Relaxed crystal structures

Ag2AlBSe4 (I-4), relaxed in HSE06:
{"group": "I-4", "cell": {"a": 5.872, "c": 10.167}, "sites": [["Ag", "2a", 0, 0, 0], ["Ag", "2c", 0, 0.5, 0.25], ["Al", "2b", 0, 0, 0.5], ["B", "2d", 0, 0.5, 0.75], ["Se", "8g", 0.1894, 0.2781, 0.6353]]}

AgBSe2 (I-42d), relaxed in HSE06:
{"group": "I-42d", "cell": {"a": 5.778, "c": 9.145}, "sites": [["Ag", "4a", 0, 0, 0], ["B", "4b", 0, 0, 0.5], ["Se", "8d", 0.332, 0.25, 0.125]]}
